Relaxed structures: Zn0.9375Mg0.0625Se/In0.4375Al0.375Ga0.1875P on In0.75Ga0.25P(110)

Each layer is strained to the substrate's lattice, and an alloy is one quasirandom cell.

Bulk Zn0.9375Mg0.0625Se, strained in its (110) plane (Zn0.9375Mg0.0625Se), relaxed in r2SCAN+rVV10:
{"group": "Pm", "cell": {"a": 7.903, "b": 8.164, "c": 11.546, "beta": 90.0}, "sites": [["Mg", "1b", 0.8752, 0.5, 0.7487], ["Se", "1a", 0.1248, 0, 0.8762], ["Se", "1a", 0.126, 0, 0.3746], ["Se", "1a", 0.624, 0, 0.3746], ["Se", "1a", 0.6251, 0, 0.8762], ["Se", "1b", 0.1251, 0.5, 0.376], ["Se", "1b", 0.1315, 0.5, 0.8818], ["Se", "1b", 0.6187, 0.5, 0.8817], ["Se", "1b", 0.6248, 0.5, 0.376], ["Se", "2c", 0.375, 0.2504, 0.6263], ["Se", "2c", 0.375, 0.249, 0.1278], ["Se", "2c", 0.875, 0.2497, 0.1265], ["Se", "2c", 0.875, 0.2429, 0.6213], ["Zn", "1a", 0.375, 0, 0.7484], ["Zn", "1a", 0.375, 0, 0.2483], ["Zn", "1a", 0.875, 0, 0.2484], ["Zn", "1a", 0.875, 0, 0.7479], ["Zn", "1b", 0.375, 0.5, 0.2487], ["Zn", "1b", 0.3751, 0.5, 0.75], ["Zn", "1b", 0.875, 0.5, 0.2485], ["Zn", "2c", 0.1265, 0.2482, 0.0006], ["Zn", "2c", 0.1268, 0.2484, 0.497], ["Zn", "2c", 0.6232, 0.2484, 0.497], ["Zn", "2c", 0.6235, 0.2482, 0.0006]]}

Bulk In0.4375Al0.375Ga0.1875P, strained in its (110) plane (6 Al, 3 Ga, 7 In and 16 P atoms), relaxed in r2SCAN+rVV10:
32
Lattice="8.1642 0 0 0 11.546 0 0 0 7.8559" pbc="T T T"
P 2.037 4.254 0.889
Al 4.13 0.004 0.962
In 8.111 0.003 0.958
P 6.121 4.116 0.986
In 4.133 5.723 0.97
In 8.107 5.729 0.971
P 6.009 10.037 0.969
P 2.151 10.237 0.982
P 4.198 1.341 2.946
P 8.064 7.326 2.947
P 8.052 1.452 3.049
In 2.076 2.81 2.98
Ga 6.091 2.81 2.981
P 4.183 7.211 3.05
In 2.074 8.693 2.981
Ga 6.09 8.696 2.98
Al 4.122 0.012 4.928
Al 8.116 0.025 4.93
P 6.01 4.231 4.913
Al 4.136 5.74 4.921
In 8.112 5.73 4.922
P 6.117 10.146 4.927
P 2.036 10.349 4.908
P 2.154 4.371 5.003
P 8.159 1.546 6.764
Al 2.076 2.843 6.838
Al 6.098 2.815 6.844
P 4.196 7.228 6.768
In 2.077 8.695 6.837
Ga 6.092 8.691 6.844
P 4.099 1.436 6.871
P 8.058 7.343 6.874

A superlattice of the two layers (12 Al, 6 Ga, 14 In, 2 Mg, 32 P, 32 Se and 30 Zn atoms), relaxed in r2SCAN:
128
Lattice="8.1642 0 0 0 11.546 0 0 0 31.517" pbc="T T T"
Zn 8.149 0.097 0.85
Zn 4.093 0.089 0.856
Se 2.04 4.329 0.933
Se 6.121 4.288 0.933
Zn 4.104 5.811 0.861
Zn 8.139 5.809 0.908
Se 6.116 10.127 0.915
Se 2.042 10.21 1.094
Se 8.162 1.449 2.926
Se 4.084 1.451 2.928
Zn 2.041 2.843 2.922
Zn 6.123 2.843 2.948
Se 4.082 7.199 2.916
Zn 6.123 8.626 2.881
Se 0 7.203 2.953
Zn 2.041 8.623 2.978
Se 6.124 10.144 4.817
Se 2.044 4.305 4.886
Se 6.124 4.331 4.904
Zn 0.016 5.722 4.907
Zn 4.069 5.725 4.886
Se 2.044 10.099 4.941
Zn 0.011 11.522 4.887
Zn 4.074 11.525 4.894
Se 0.002 1.439 6.871
Se 4.087 1.434 6.888
Zn 2.047 2.845 6.87
Zn 6.124 2.852 6.879
Se 0.06 7.156 6.894
Se 4.029 7.155 6.878
Zn 2.045 8.618 6.904
Mg 6.126 8.617 6.858
Se 2.048 4.299 8.857
Se 6.126 4.314 8.866
Zn 0.016 5.707 8.87
Zn 4.076 5.714 8.862
Se 2.046 10.102 8.865
Se 6.128 10.143 8.895
Zn 0.013 11.526 8.855
Zn 4.08 11.528 8.884
Se 0.01 1.456 10.816
Zn 2.049 2.844 10.829
Se 0.004 7.198 10.828
Se 4.09 7.202 10.826
Zn 2.046 8.616 10.826
Zn 6.129 8.628 10.832
Se 4.086 1.452 10.859
Zn 6.129 2.856 10.855
Se 2.052 4.274 12.812
Se 6.126 4.305 12.848
Zn 0.025 5.693 12.78
Zn 4.071 5.69 12.773
Se 2.048 10.098 12.784
Se 6.132 10.148 12.764
Zn 0.022 11.518 12.766
Zn 4.075 11.512 12.817
Se 0 1.463 14.725
Se 0.076 7.226 14.709
Se 4.026 7.183 14.724
Mg 6.114 8.656 14.827
Se 4.097 1.386 14.857
Zn 2.053 2.885 14.871
Zn 6.122 2.883 14.888
Zn 2.074 8.731 14.85
P 2.036 4.256 16.749
P 2.152 10.165 16.689
P 6.119 4.152 16.84
In 4.106 5.68 16.916
In 8.132 5.69 16.875
P 5.998 10.063 16.886
Al 4.112 11.493 16.876
In 8.127 11.459 16.898
P 4.173 1.365 18.793
In 2.067 2.834 18.838
Ga 6.08 2.831 18.813
P 8.058 7.367 18.771
In 2.073 8.727 18.772
P 8.053 1.478 18.894
P 4.179 7.252 18.914
Ga 6.083 8.739 18.856
P 2.031 10.368 20.722
Al 4.115 0.036 20.774
Al 8.115 0.051 20.779
P 6.005 4.25 20.753
Al 4.131 5.762 20.775
In 8.105 5.757 20.75
P 6.114 10.175 20.8
P 2.146 4.401 20.855
P 8.157 1.572 22.611
P 4.193 7.251 22.618
P 4.091 1.463 22.708
Al 6.094 2.837 22.682
Al 2.07 2.871 22.685
P 8.052 7.363 22.709
In 2.071 8.715 22.659
Ga 6.089 8.715 22.697
Al 4.124 0.026 24.645
P 2.034 4.276 24.592
In 8.109 0.024 24.659
P 6.119 4.141 24.673
In 4.127 5.744 24.676
In 8.106 5.752 24.67
P 6.005 10.065 24.665
P 2.148 10.257 24.667
P 4.194 1.355 26.624
P 8.062 7.356 26.646
In 2.072 2.824 26.675
Ga 6.088 2.825 26.658
In 2.072 8.726 26.677
Ga 6.087 8.72 26.66
P 8.051 1.465 26.755
P 4.178 7.237 26.752
Al 4.12 0.043 28.615
P 6.014 4.262 28.573
Al 4.133 5.767 28.629
In 8.11 5.756 28.623
P 6.118 10.165 28.604
P 2.037 10.368 28.632
Al 8.118 0.054 28.652
P 2.145 4.404 28.685
Ga 6.114 8.628 30.431
P 4.086 1.506 30.502
P 8.159 1.543 30.512
Al 2.059 2.844 30.476
Al 6.105 2.822 30.465
P 4.191 7.21 30.513
In 2.056 8.632 30.486
P 8.06 7.29 30.635
